Relaxed crystal structures

CoBe4Si (F-43m), relaxed in PBEsol:
{"group": "F-43m", "cell": {"a": 5.851}, "sites": [["Co", "4a", 0, 0, 0], ["Si", "4c", 0.25, 0.25, 0.25], ["Be", "16e", 0.6262, 0.6262, 0.6262]]}

CoBe4Si (P-6m2), relaxed in r2SCAN:
{"group": "P-6m2", "cell": {"a": 4.137, "c": 6.892}, "sites": [["Si", "2h", "1/3", "2/3", 0.2085], ["Co", "2i", "2/3", "1/3", 0.2883], ["Be", "2g", 0, 0, 0.2506], ["Be", "3j", 0.8302, 0.1698, 0], ["Be", "3k", 0.167, 0.833, 0.5]]}

Co2SiB2 (Cmmm), relaxed in r2SCAN:
{"group": "Cmmm", "cell": {"a": 2.973, "b": 10.367, "c": 2.72}, "sites": [["Si", "2a", 0, 0, 0], ["Co", "4j", 0, 0.3645, 0.5], ["B", "4i", 0, 0.2059, 0]]}

CoCu10Si (I4/mmm), relaxed in r2SCAN:
{"group": "I4/mmm", "cell": {"a": 2.608, "c": 81.355}, "sites": [["Si", "4e", 0, 0, 0.0146], ["Co", "4e", 0, 0, 0.4697], ["Cu", "4e", 0, 0, 0.0515], ["Cu", "4e", 0, 0, 0.4279], ["Cu", "4e", 0, 0, 0.0929], ["Cu", "4e", 0, 0, 0.3861], ["Cu", "4e", 0, 0, 0.1348], ["Cu", "4e", 0, 0, 0.3443], ["Cu", "4e", 0, 0, 0.1767], ["Cu", "4e", 0, 0, 0.3024], ["Cu", "4e", 0, 0, 0.2186], ["Cu", "4e", 0, 0, 0.2605]]}

CoSi2 (P4/mmm), relaxed in r2SCAN:
{"group": "P4/mmm", "cell": {"a": 2.718, "c": 5.066}, "sites": [["Co", "1a", 0, 0, 0], ["Si", "2h", 0.5, 0.5, 0.2695]]}

Cr5CoSi2 (P-4m2), relaxed in r2SCAN:
{"group": "P-4m2", "cell": {"a": 4.441, "c": 4.574}, "sites": [["Co", "1a", 0, 0, 0], ["Cr", "1d", 0, 0, 0.5], ["Si", "2g", 0, 0.5, 0.7612], ["Cr", "4k", 0.2513, 0.5, 0.2577]]}

W4CoSi2 (Cmmm), relaxed in r2SCAN:
{"group": "Cmmm", "cell": {"a": 8.006, "b": 4.818, "c": 4.944}, "sites": [["Co", "2b", 0.5, 0, 0], ["Si", "4e", 0.25, 0.25, 0], ["W", "4k", 0, 0, 0.2513], ["W", "4h", 0.3324, 0, 0.5]]}

W4CoSi (P4/mcc), relaxed in r2SCAN:
{"group": "P4/mcc", "cell": {"a": 5.917, "c": 4.85}, "sites": [["Co", "2a", 0, 0, 0.25], ["Si", "2c", 0.5, 0.5, 0.25], ["W", "8m", 0.1577, 0.6634, 0]]}

W4CoSi (P4/nbm), relaxed in r2SCAN:
{"group": "P4/nbm", "origin": 1, "cell": {"a": 5.999, "c": 4.743}, "sites": [["Co", "2a", 0, 0, 0], ["Si", "2b", 0, 0, 0.5], ["W", "8m", 0.1614, 0.6614, 0.2444]]}

Mo6Co5Si2 (C2/m), relaxed in r2SCAN:
{"group": "C2/m", "cell": {"a": 7.989, "b": 4.8, "c": 8.951, "beta": 106.75}, "sites": [["Co", "2a", 0, 0, 0], ["Si", "4i", 0.9079, 0, 0.2205], ["Co", "8j", 0.1634, 0.2512, 0.2298], ["Mo", "4i", 0.1613, 0, 0.4983], ["Mo", "4i", 0.3515, 0, 0.0486], ["Mo", "4i", 0.4536, 0, 0.3573]]}

Mo6Co5Si2 (C2/m), relaxed in PBEsol:
{"group": "C2/m", "cell": {"a": 7.942, "b": 4.769, "c": 8.905, "beta": 106.67}, "sites": [["Co", "2a", 0, 0, 0], ["Si", "4i", 0.9081, 0, 0.2203], ["Co", "8j", 0.1637, 0.2509, 0.2292], ["Mo", "4i", 0.1618, 0, 0.4979], ["Mo", "4i", 0.3522, 0, 0.0484], ["Mo", "4i", 0.4538, 0, 0.3575]]}
